Relaxed structures from a DFT study of the reaction N-MoCl4* + N2H4 → N-MoCl3(NHNH2)* + HCl (co-reactant's ligand exchange; following N-H* + MoCl5 → N-MoCl4* + HCl; the grafted Mo is bonded to one N of the surface; one surface proton has also moved) on β-Si3N4(0001) with 6.0 NH2 and 6.0 NH per nm²

They can include metastable forms and reference structures, such as a clean host or a free molecule. Learned potentials proposed many of the starting structures, and made any amorphous part.

A slab (Cl4H48MoN71Si45, net moment 1 μB), relaxed in r2SCAN+rVV10 with the first 60 atoms held:
169
Lattice="13.1581 0 0 -6.5791 11.3953 0 0 0 27.5" pbc="T T F"
H 10.907 0.976 6
H 6.859 1.361 6
H 1.971 1.461 6
H 4.328 4.775 6
H 0.28 5.159 6
H 8.55 5.26 6
H -2.251 8.573 6
H 6.859 8.958 6
H 1.971 9.058 6
H 4.546 1.866 6.36
H -0.657 2.727 6.36
H 9.268 3.005 6.359
H -2.033 5.664 6.36
H 5.922 6.525 6.36
H 2.69 6.803 6.359
H 4.546 9.463 6.36
H -0.657 10.323 6.36
H -3.89 10.602 6.359
N 8.772 0 7.197
Si 10.487 0.212 7.197
Si 7.731 1.378 7.197
Si 1.52 2.207 7.197
N -0.203 2.392 7.197
N 4.609 2.426 7.197
N 8.752 2.779 7.197
N 2.193 3.798 7.197
Si 3.908 4.011 7.197
Si 1.152 5.177 7.197
Si 8.099 6.006 7.197
N -1.97 6.225 7.197
N 6.376 6.19 7.197
N 2.173 6.577 7.197
N -4.386 7.597 7.197
Si -2.672 7.809 7.197
Si 7.731 8.975 7.197
Si 1.52 9.804 7.197
N -0.203 9.989 7.197
N 4.609 10.023 7.197
N -4.406 10.375 7.197
N 4.386 0 8.649
N 10.985 1.02 8.649
N 1.97 1.372 8.649
N 6.782 1.406 8.649
Si 5.059 1.591 8.649
Si -1.152 2.42 8.649
Si 9.251 3.586 8.649
N -2.193 3.798 8.649
N 4.406 4.818 8.649
N 0.203 5.205 8.649
N 8.549 5.171 8.649
Si -1.52 5.39 8.649
Si 5.427 6.218 8.649
Si 2.672 7.384 8.649
N 4.386 7.597 8.649
N -2.173 8.617 8.649
N 1.97 8.969 8.649
N 6.782 9.003 8.649
Si 5.059 9.188 8.649
Si -1.152 10.017 8.649
Si -3.908 11.183 8.649
N 8.774 0 10.119
Si 10.494 0.197 10.102
Si 7.737 1.385 10.101
Si 1.507 2.208 10.106
N -0.22 2.401 10.101
N 4.612 2.411 10.093
N 8.756 2.793 10.091
N 2.189 3.802 10.126
Si 3.914 3.998 10.105
Si 1.164 5.191 10.102
Si 8.086 6.011 10.098
N -1.97 6.209 10.108
N 6.364 6.187 10.096
N 2.178 6.592 10.098
N -4.382 7.6 10.124
Si -2.669 7.807 10.1
Si 7.737 8.99 10.101
Si 1.51 9.805 10.101
N -0.216 9.988 10.09
N 4.62 10.007 10.094
N -4.395 10.387 10.096
N 6.793 1.418 11.549
N 8.568 5.192 11.55
Si -1.494 5.339 11.517
N 1.956 8.972 11.548
N 4.386 0.001 11.646
N 10.99 0.997 11.552
N 1.951 1.379 11.558
Si 5.075 1.591 11.56
Si -1.16 2.39 11.567
Si 9.234 3.593 11.554
N 4.414 4.796 11.552
N 0.211 5.234 11.574
Si 5.414 6.198 11.558
Si 2.669 7.403 11.563
N 4.388 7.59 11.647
N -2.148 8.595 11.556
N 6.798 9.003 11.552
Si 5.078 9.177 11.556
Si -1.148 10.021 11.555
Si -3.913 11.204 11.559
N 10.959 3.788 11.653
N -0.15 2.426 12.939
N 4.578 2.457 12.941
N 8.745 2.724 12.933
N 6.426 6.195 12.936
N 2.164 6.532 12.945
N -0.145 10.017 12.932
N 4.581 10.044 12.933
N -4.406 10.308 12.926
Si 10.479 0.212 13.019
Si 7.719 1.355 13.017
Si 1.544 2.201 13.039
Si 3.919 4.031 13.036
Si 1.186 5.146 13.019
Si 8.108 5.997 13.018
N -1.989 6.227 13.024
Si -2.713 7.921 13.03
Si 7.716 8.954 13.022
Si 1.553 9.804 13.02
N 8.774 0.002 13.142
N 2.209 3.79 13.138
N -4.376 7.584 13.15
H 4.186 1.832 13.645
H 9.509 2.667 13.606
H -2.651 5.621 13.565
H -1.165 6.25 13.645
H 4.172 9.417 13.627
H -0.475 10.701 13.615
H -0.583 2.86 13.749
H 2.888 6.536 13.664
H 6.062 6.821 13.652
H -3.728 10.373 13.681
N 10.885 1.091 14.423
N 6.732 1.266 14.423
N 2.096 1.395 14.447
N 4.321 4.94 14.427
N 8.774 5.182 14.368
N -2.193 8.73 14.428
N 6.746 8.857 14.435
N 2.155 9.008 14.411
N 0.24 5.212 14.497
H -1.217 8.989 14.477
H 6.08 2.012 14.615
H 8.538 4.22 14.551
H 6.075 9.588 14.616
H 1.71 0.487 14.66
H 11.833 1.27 14.709
H 5.288 5.101 14.659
H 1.795 8.105 14.685
H 10.292 0.981 15.232
H 8.975 5.692 15.217
H 2.206 9.594 15.235
H 7.194 0.955 15.265
H 2.088 1.99 15.272
H 3.76 4.743 15.251
H -2.474 8.29 15.297
H 7.226 8.576 15.278
Mo 0.015 5.156 16.231
Cl -1.116 3.086 16.506
Cl -2.108 6.208 16.611
Cl 2.07 4.005 16.739
Cl 1.033 7.22 16.847
N 0.015 5.072 18.632
H 0.799 5.652 18.918
H -0.617 3.247 19.016
H -0.812 5.562 18.966
H 0.968 3.416 19.083
N 0.105 3.846 19.412

A slab (Cl4H48MoN71Si45, net moment 1 μB), relaxed in r2SCAN+rVV10 with the first 60 atoms held:
169
Lattice="13.1581 0 0 -6.5791 11.3953 0 0 0 27.5" pbc="T T F"
H 10.907 0.976 6
H 6.859 1.361 6
H 1.971 1.461 6
H 4.328 4.775 6
H 0.28 5.159 6
H 8.55 5.26 6
H -2.251 8.573 6
H 6.859 8.958 6
H 1.971 9.058 6
H 4.546 1.866 6.36
H -0.657 2.727 6.36
H 9.268 3.005 6.359
H -2.033 5.664 6.36
H 5.922 6.525 6.36
H 2.69 6.803 6.359
H 4.546 9.463 6.36
H -0.657 10.323 6.36
H -3.89 10.602 6.359
N 8.772 0 7.197
Si 10.487 0.212 7.197
Si 7.731 1.378 7.197
Si 1.52 2.207 7.197
N -0.203 2.392 7.197
N 4.609 2.426 7.197
N 8.752 2.779 7.197
N 2.193 3.798 7.197
Si 3.908 4.011 7.197
Si 1.152 5.177 7.197
Si 8.099 6.006 7.197
N -1.97 6.225 7.197
N 6.376 6.19 7.197
N 2.173 6.577 7.197
N -4.386 7.597 7.197
Si -2.672 7.809 7.197
Si 7.731 8.975 7.197
Si 1.52 9.804 7.197
N -0.203 9.989 7.197
N 4.609 10.023 7.197
N -4.406 10.375 7.197
N 4.386 0 8.649
N 10.985 1.02 8.649
N 1.97 1.372 8.649
N 6.782 1.406 8.649
Si 5.059 1.591 8.649
Si -1.152 2.42 8.649
Si 9.251 3.586 8.649
N -2.193 3.798 8.649
N 4.406 4.818 8.649
N 0.203 5.205 8.649
N 8.549 5.171 8.649
Si -1.52 5.39 8.649
Si 5.427 6.218 8.649
Si 2.672 7.384 8.649
N 4.386 7.597 8.649
N -2.173 8.617 8.649
N 1.97 8.969 8.649
N 6.782 9.003 8.649
Si 5.059 9.188 8.649
Si -1.152 10.017 8.649
Si -3.908 11.183 8.649
N 8.774 0 10.119
Si 10.494 0.197 10.102
Si 7.737 1.386 10.101
Si 1.507 2.208 10.106
N -0.22 2.401 10.101
N 4.612 2.411 10.093
N 8.756 2.793 10.091
N 2.189 3.801 10.127
Si 3.914 3.998 10.104
Si 1.165 5.191 10.101
Si 8.086 6.011 10.098
N -1.97 6.209 10.108
N 6.364 6.187 10.095
N 2.178 6.592 10.098
N -4.382 7.6 10.124
Si -2.669 7.807 10.1
Si 7.737 8.99 10.101
Si 1.51 9.805 10.101
N -0.217 9.988 10.09
N 4.62 10.008 10.094
N -4.394 10.387 10.096
N 6.793 1.418 11.549
N 8.568 5.191 11.549
Si -1.494 5.339 11.517
N 1.955 8.972 11.549
N 4.386 0.001 11.647
N 10.99 0.997 11.553
N 1.951 1.379 11.558
Si 5.075 1.591 11.559
Si -1.16 2.39 11.568
Si 9.234 3.594 11.553
N 4.414 4.796 11.552
N 0.212 5.234 11.575
Si 5.413 6.199 11.557
Si 2.669 7.404 11.563
N 4.388 7.591 11.646
N -2.148 8.595 11.556
N 6.798 9.003 11.552
Si 5.078 9.178 11.556
Si -1.148 10.021 11.555
Si -3.913 11.204 11.559
N 10.959 3.789 11.653
N -0.15 2.427 12.939
N 4.578 2.456 12.941
N 8.745 2.724 12.932
N 6.425 6.197 12.935
N 2.164 6.532 12.945
N -0.145 10.019 12.933
N 4.581 10.044 12.933
N -4.405 10.307 12.926
Si 10.48 0.212 13.021
Si 7.72 1.355 13.016
Si 1.544 2.201 13.039
Si 3.92 4.031 13.035
Si 1.189 5.145 13.017
Si 8.106 5.996 13.017
N -1.989 6.227 13.026
Si -2.714 7.921 13.03
Si 7.716 8.954 13.022
Si 1.553 9.804 13.021
N 8.775 0.002 13.144
N 2.21 3.789 13.138
N -4.376 7.583 13.152
H 4.184 1.831 13.644
H 9.509 2.672 13.607
H -2.647 5.62 13.567
H -1.164 6.252 13.645
H 4.175 9.416 13.627
H -0.472 10.707 13.613
H 2.89 6.534 13.663
H 6.062 6.825 13.65
H -3.726 10.373 13.681
H -0.583 2.856 13.752
N 10.887 1.088 14.425
N 6.731 1.269 14.422
N 2.096 1.394 14.447
N 4.324 4.941 14.425
N 8.766 5.179 14.368
N -2.192 8.733 14.426
N 6.746 8.86 14.435
N 2.152 9.008 14.413
H 8.525 4.218 14.55
N 0.247 5.208 14.499
H -1.217 8.998 14.467
H 6.075 2.013 14.606
H 6.075 9.593 14.611
H 1.708 0.487 14.658
H 11.833 1.274 14.714
H 5.291 5.106 14.652
H 1.791 8.106 14.69
H 10.288 0.996 15.231
H 3.766 4.744 15.25
H 8.966 5.688 15.217
H 2.211 9.595 15.235
H 7.194 0.969 15.268
H 2.084 1.988 15.272
H -2.463 8.287 15.296
H 7.229 8.59 15.28
Mo 0.023 5.151 16.227
Cl -1.072 3.064 16.508
Cl -2.1 6.187 16.57
Cl 2.086 4.009 16.737
Cl 1.026 7.218 16.863
N 0.064 5.01 18.651
H 1.055 5.145 18.829
H -0.17 4.052 18.89
H -0.957 6.689 18.886
N -0.75 5.879 19.462
H -0.198 6.204 20.248

A slab (Cl3H47MoN71Si45, net moment 1 μB), relaxed in r2SCAN+rVV10 with the first 60 atoms held:
167
Lattice="13.1581 0 0 -6.5791 11.3953 0 0 0 27.5" pbc="T T F"
H 10.907 0.976 6
H 6.859 1.361 6
H 1.971 1.461 6
H 4.328 4.775 6
H 0.28 5.159 6
H 8.55 5.26 6
H -2.251 8.573 6
H 6.859 8.958 6
H 1.971 9.058 6
H 4.546 1.866 6.36
H -0.657 2.727 6.36
H 9.268 3.005 6.359
H -2.033 5.664 6.36
H 5.922 6.525 6.36
H 2.69 6.803 6.359
H 4.546 9.463 6.36
H -0.657 10.323 6.36
H -3.89 10.602 6.359
N 8.772 0 7.197
Si 10.487 0.212 7.197
Si 7.731 1.378 7.197
Si 1.52 2.207 7.197
N -0.203 2.392 7.197
N 4.609 2.426 7.197
N 8.752 2.779 7.197
N 2.193 3.798 7.197
Si 3.908 4.011 7.197
Si 1.152 5.177 7.197
Si 8.099 6.006 7.197
N -1.97 6.225 7.197
N 6.376 6.19 7.197
N 2.173 6.577 7.197
N -4.386 7.597 7.197
Si -2.672 7.809 7.197
Si 7.731 8.975 7.197
Si 1.52 9.804 7.197
N -0.203 9.989 7.197
N 4.609 10.023 7.197
N -4.406 10.375 7.197
N 4.386 0 8.649
N 10.985 1.02 8.649
N 1.97 1.372 8.649
N 6.782 1.406 8.649
Si 5.059 1.591 8.649
Si -1.152 2.42 8.649
Si 9.251 3.586 8.649
N -2.193 3.798 8.649
N 4.406 4.818 8.649
N 0.203 5.205 8.649
N 8.549 5.171 8.649
Si -1.52 5.39 8.649
Si 5.427 6.218 8.649
Si 2.672 7.384 8.649
N 4.386 7.597 8.649
N -2.173 8.617 8.649
N 1.97 8.969 8.649
N 6.782 9.003 8.649
Si 5.059 9.188 8.649
Si -1.152 10.017 8.649
Si -3.908 11.183 8.649
N 8.774 0 10.124
Si 10.494 0.198 10.104
Si 7.736 1.385 10.102
Si 1.508 2.207 10.105
N -0.219 2.398 10.098
N 4.613 2.411 10.094
N 8.754 2.792 10.09
N 2.189 3.801 10.13
Si 3.915 3.998 10.107
Si 1.165 5.193 10.1
Si 8.085 6.01 10.098
N -1.974 6.209 10.102
N 6.362 6.188 10.096
N 2.181 6.593 10.097
N -4.384 7.6 10.126
Si -2.669 7.806 10.101
Si 7.737 8.99 10.102
Si 1.511 9.804 10.103
N -0.217 9.984 10.093
N 4.622 10.01 10.095
N -4.393 10.386 10.095
N 8.557 5.187 11.549
Si -1.496 5.337 11.509
N 10.991 0.998 11.557
N 1.951 1.374 11.556
N 6.793 1.414 11.552
Si 5.075 1.587 11.56
Si -1.16 2.392 11.563
Si 9.232 3.592 11.552
N 10.957 3.785 11.642
N 4.41 4.797 11.558
N 0.212 5.238 11.565
Si 5.409 6.202 11.556
Si 2.674 7.406 11.56
N 4.391 7.599 11.644
N -2.147 8.588 11.563
N 1.959 8.975 11.551
N 6.8 9.012 11.556
Si 5.08 9.187 11.561
Si -1.146 10.013 11.561
Si -3.908 11.2 11.557
N -2.189 11.39 11.646
N -0.15 2.432 12.934
N 4.563 2.45 12.936
N 8.746 2.72 12.93
N 6.417 6.206 12.934
N 2.187 6.525 12.938
N -0.144 10.005 12.941
N 4.583 10.054 12.944
N -4.388 10.299 12.926
Si 10.485 0.226 13.033
Si 7.719 1.353 13.022
Si 1.544 2.204 13.03
Si 3.912 4.029 13.043
Si 1.18 5.16 13.02
Si 8.097 5.997 13.015
N -2.02 6.204 13.002
Si -2.708 7.891 13.031
Si 7.722 8.952 13.022
Si 1.556 9.802 13.026
N 8.779 0.002 13.163
N 2.198 3.794 13.164
N 8.779 7.58 13.151
H -2.698 5.596 13.517
H 4.177 1.825 13.643
H 9.507 2.669 13.608
H -1.194 6.148 13.646
H 6.058 6.839 13.648
H 4.17 9.423 13.633
H -0.488 10.665 13.638
H -0.562 2.928 13.719
H 2.917 6.511 13.65
H -3.689 10.337 13.664
N 10.895 1.135 14.434
N 6.726 1.275 14.425
N 2.096 1.361 14.424
N 4.338 4.914 14.445
N 8.744 5.178 14.366
N 0.136 5.286 14.4
N 6.751 8.865 14.436
N 2.155 8.988 14.416
H 1.734 0.425 14.547
H 8.516 4.213 14.547
N -2.194 8.666 14.455
H 6.072 2.023 14.603
H 5.32 5.082 14.608
H 1.767 8.083 14.641
H -1.211 8.878 14.56
H 6.083 9.601 14.609
H 11.852 1.311 14.698
H 8.964 5.679 15.215
H 7.19 0.983 15.273
H 10.336 0.953 15.256
H 1.926 1.894 15.269
H 3.878 4.612 15.304
H -2.537 8.245 15.312
H 7.235 8.595 15.281
H 2.133 9.557 15.253
Mo 0.07 5.316 16.161
Cl -0.07 2.987 16.67
Cl 0.262 7.609 16.749
N 1.89 5.237 16.849
Cl -2.231 5.502 16.789
H 2.269 3.318 16.982
N 2.806 4.177 17.072
H 2.351 6.118 17.051
H 3.11 4.212 18.044

A slab (Cl3H47MoN71Si45, net moment 1 μB), relaxed in r2SCAN+rVV10 with the first 60 atoms held:
167
Lattice="13.1581 0 0 -6.5791 11.3953 0 0 0 27.5" pbc="T T F"
H 10.907 0.976 6
H 6.859 1.361 6
H 1.971 1.461 6
H 4.328 4.775 6
H 0.28 5.159 6
H 8.55 5.26 6
H -2.251 8.573 6
H 6.859 8.958 6
H 1.971 9.058 6
H 4.546 1.866 6.36
H -0.657 2.727 6.36
H 9.268 3.005 6.359
H -2.033 5.664 6.36
H 5.922 6.525 6.36
H 2.69 6.803 6.359
H 4.546 9.463 6.36
H -0.657 10.323 6.36
H -3.89 10.602 6.359
N 8.772 0 7.197
Si 10.487 0.212 7.197
Si 7.731 1.378 7.197
Si 1.52 2.207 7.197
N -0.203 2.392 7.197
N 4.609 2.426 7.197
N 8.752 2.779 7.197
N 2.193 3.798 7.197
Si 3.908 4.011 7.197
Si 1.152 5.177 7.197
Si 8.099 6.006 7.197
N -1.97 6.225 7.197
N 6.376 6.19 7.197
N 2.173 6.577 7.197
N -4.386 7.597 7.197
Si -2.672 7.809 7.197
Si 7.731 8.975 7.197
Si 1.52 9.804 7.197
N -0.203 9.989 7.197
N 4.609 10.023 7.197
N -4.406 10.375 7.197
N 4.386 0 8.649
N 10.985 1.02 8.649
N 1.97 1.372 8.649
N 6.782 1.406 8.649
Si 5.059 1.591 8.649
Si -1.152 2.42 8.649
Si 9.251 3.586 8.649
N -2.193 3.798 8.649
N 4.406 4.818 8.649
N 0.203 5.205 8.649
N 8.549 5.171 8.649
Si -1.52 5.39 8.649
Si 5.427 6.218 8.649
Si 2.672 7.384 8.649
N 4.386 7.597 8.649
N -2.173 8.617 8.649
N 1.97 8.969 8.649
N 6.782 9.003 8.649
Si 5.059 9.188 8.649
Si -1.152 10.017 8.649
Si -3.908 11.183 8.649
N 8.775 0 10.125
Si 10.495 0.198 10.105
Si 7.737 1.385 10.103
Si 1.506 2.207 10.108
N -0.221 2.397 10.1
N 4.616 2.412 10.094
N 8.757 2.792 10.093
N 2.19 3.8 10.127
Si 3.915 3.997 10.107
Si 1.166 5.19 10.096
Si 8.085 6.008 10.099
N -1.975 6.209 10.102
N 6.362 6.184 10.097
N 2.179 6.592 10.095
N -4.385 7.6 10.126
Si -2.671 7.806 10.098
Si 7.737 8.991 10.101
Si 1.511 9.805 10.105
N -0.216 9.988 10.091
N 4.619 10.007 10.094
N -4.395 10.388 10.096
Si -1.497 5.338 11.509
N 4.386 0.004 11.645
N 10.993 0.992 11.561
N 1.945 1.38 11.561
N 6.798 1.416 11.554
Si 5.078 1.593 11.56
Si -1.157 2.388 11.569
Si 9.236 3.59 11.556
N 4.409 4.793 11.559
N 0.211 5.231 11.556
N 8.563 5.186 11.554
Si 5.41 6.194 11.56
Si 2.671 7.405 11.556
N 4.39 7.591 11.645
N -2.15 8.596 11.553
N 1.955 8.973 11.556
N 6.797 9.007 11.552
Si 5.077 9.178 11.556
Si -1.152 10.022 11.554
Si -3.913 11.208 11.558
N 10.96 3.785 11.651
N -0.147 2.43 12.944
N 4.582 2.461 12.938
N 8.751 2.721 12.939
N 6.422 6.199 12.938
N 2.174 6.522 12.928
N -0.152 10.018 12.933
N 4.574 10.039 12.937
N -4.398 10.301 12.921
Si 10.481 0.211 13.033
Si 7.722 1.353 13.026
Si 3.911 4.027 13.049
Si 1.175 5.148 13.007
Si 8.104 5.998 13.018
N -2.004 6.225 13.002
Si -2.714 7.908 13.021
Si 7.717 8.955 13.018
Si 1.543 9.797 13.033
Si 1.55 2.2 13.052
N 8.777 7.585 13.147
N 2.201 3.794 13.161
N 2.196 11.39 13.169
H -2.664 5.616 13.539
H 4.204 1.833 13.647
H 9.514 2.674 13.616
H -1.163 6.208 13.628
H 6.07 6.846 13.643
H 4.179 9.407 13.633
H -0.489 10.692 13.622
H -0.568 2.937 13.718
H 2.861 6.585 13.673
H -3.707 10.352 13.666
N 10.911 1.086 14.435
N 6.729 1.275 14.43
N 2.114 1.367 14.429
N 8.774 5.206 14.381
N 0.156 5.329 14.394
N -2.203 8.709 14.429
N 6.744 8.863 14.432
N 2.099 8.98 14.439
N 4.353 4.843 14.474
H -1.223 8.949 14.498
H 1.772 0.438 14.616
H 6.084 2.03 14.616
H 8.576 4.237 14.575
H 6.078 9.602 14.604
H 11.862 1.311 14.672
H 5.294 5.131 14.676
H 1.74 8.071 14.694
H 3.683 5.124 15.176
H 8.931 5.73 15.23
H 7.193 0.972 15.274
H 10.33 1.018 15.255
H 2.247 1.902 15.289
H -2.504 8.288 15.301
H 7.233 8.604 15.278
H 2.175 9.556 15.265
Mo 0.019 5.127 16.135
Cl -1.969 3.835 16.343
N 0.873 3.469 16.706
H 0.272 2.659 16.817
H 2.796 3.888 16.774
Cl 2.059 6.218 16.763
N 2.213 3.076 16.954
Cl -1.162 6.952 17.09
H 2.315 2.875 17.947

A slab (Cl3H47MoN71Si45, net moment 1 μB), relaxed in r2SCAN+rVV10 with the first 60 atoms held:
167
Lattice="13.1581 0 0 -6.5791 11.3953 0 0 0 27.5" pbc="T T F"
H 10.907 0.976 6
H 6.859 1.361 6
H 1.971 1.461 6
H 4.328 4.775 6
H 0.28 5.159 6
H 8.55 5.26 6
H -2.251 8.573 6
H 6.859 8.958 6
H 1.971 9.058 6
H 4.546 1.866 6.36
H -0.657 2.727 6.36
H 9.268 3.005 6.359
H -2.033 5.664 6.36
H 5.922 6.525 6.36
H 2.69 6.803 6.359
H 4.546 9.463 6.36
H -0.657 10.323 6.36
H -3.89 10.602 6.359
N 8.772 0 7.197
Si 10.487 0.212 7.197
Si 7.731 1.378 7.197
Si 1.52 2.207 7.197
N -0.203 2.392 7.197
N 4.609 2.426 7.197
N 8.752 2.779 7.197
N 2.193 3.798 7.197
Si 3.908 4.011 7.197
Si 1.152 5.177 7.197
Si 8.099 6.006 7.197
N -1.97 6.225 7.197
N 6.376 6.19 7.197
N 2.173 6.577 7.197
N -4.386 7.597 7.197
Si -2.672 7.809 7.197
Si 7.731 8.975 7.197
Si 1.52 9.804 7.197
N -0.203 9.989 7.197
N 4.609 10.023 7.197
N -4.406 10.375 7.197
N 4.386 0 8.649
N 10.985 1.02 8.649
N 1.97 1.372 8.649
N 6.782 1.406 8.649
Si 5.059 1.591 8.649
Si -1.152 2.42 8.649
Si 9.251 3.586 8.649
N -2.193 3.798 8.649
N 4.406 4.818 8.649
N 0.203 5.205 8.649
N 8.549 5.171 8.649
Si -1.52 5.39 8.649
Si 5.427 6.218 8.649
Si 2.672 7.384 8.649
N 4.386 7.597 8.649
N -2.173 8.617 8.649
N 1.97 8.969 8.649
N 6.782 9.003 8.649
Si 5.059 9.188 8.649
Si -1.152 10.017 8.649
Si -3.908 11.183 8.649
N 8.774 -0.001 10.123
Si 10.495 0.197 10.105
Si 7.737 1.384 10.102
Si 1.507 2.208 10.105
N -0.22 2.398 10.098
N 4.615 2.412 10.094
N 8.755 2.792 10.091
N 2.19 3.801 10.124
Si 3.915 3.998 10.106
Si 1.166 5.192 10.097
Si 8.086 6.01 10.098
N -1.975 6.209 10.105
N 6.363 6.188 10.097
N 2.18 6.593 10.097
N -4.384 7.6 10.127
Si -2.67 7.807 10.099
Si 7.735 8.99 10.102
Si 1.512 9.804 10.105
N -0.215 9.987 10.091
N 4.621 10.007 10.096
N -4.393 10.385 10.095
Si -1.495 5.337 11.51
N 4.388 0.001 11.647
N 10.992 0.995 11.557
N 1.952 1.374 11.553
N 6.795 1.414 11.553
Si 5.077 1.592 11.561
Si -1.158 2.388 11.564
Si 9.234 3.59 11.553
N 4.412 4.798 11.555
N 0.209 5.233 11.557
N 8.565 5.189 11.551
Si 5.41 6.201 11.559
Si 2.667 7.403 11.564
N -2.148 8.595 11.556
N 1.957 8.975 11.555
N 6.797 9.005 11.556
Si 5.076 9.182 11.563
Si -1.147 10.021 11.555
Si -3.91 11.201 11.557
N 10.959 3.786 11.653
N 4.387 7.594 11.651
N -0.144 2.424 12.932
N 4.579 2.459 12.941
N 8.745 2.721 12.933
N 6.42 6.194 12.94
N 2.157 6.525 12.937
N -0.144 10.021 12.933
N 4.581 10.05 12.945
N -4.399 10.303 12.925
Si 10.486 0.224 13.036
Si 7.721 1.351 13.023
Si 1.549 2.2 13.031
Si 3.912 4.032 13.037
Si 1.171 5.142 13.01
Si 8.103 5.997 13.014
N -1.995 6.226 13.013
Si -2.712 7.915 13.028
Si 7.717 8.954 13.024
Si 1.553 9.801 13.033
N 2.205 3.79 13.134
N 8.781 0 13.166
N -4.377 7.58 13.154
H 4.187 1.833 13.644
H 9.518 2.654 13.596
H -2.648 5.616 13.552
H -1.164 6.232 13.632
H 4.175 9.419 13.637
H -0.478 10.7 13.618
H -0.538 2.961 13.7
H 2.871 6.535 13.665
H 6.06 6.825 13.654
H -3.716 10.363 13.676
N 10.915 1.139 14.416
N 6.733 1.271 14.429
N 2.105 1.386 14.434
N 4.301 4.928 14.443
N 0.17 5.17 14.417
N 8.755 5.166 14.37
N -2.19 8.717 14.431
N 6.75 8.86 14.438
N 2.121 8.992 14.434
H 8.451 4.217 14.534
H -1.215 8.978 14.481
H 1.732 0.472 14.64
H 11.874 1.357 14.632
H 6.074 2.011 14.615
H 6.077 9.591 14.615
H 5.263 5.099 14.687
H 1.756 8.087 14.698
H 8.891 5.682 15.229
H 7.195 0.964 15.273
H 10.375 1.07 15.266
H 2.112 1.973 15.264
H 3.734 4.726 15.259
H -2.474 8.278 15.3
H 7.233 8.588 15.283
H 2.185 9.572 15.26
H 10.343 3.569 16.091
Mo -0.003 5.08 16.159
N -0.924 3.387 16.613
Cl -2.084 6.147 16.636
N 10.862 3.053 16.796
Cl 1.927 3.866 16.818
H -0.354 2.62 16.949
Cl 1.039 7.007 17.044
H 10.551 3.438 17.686
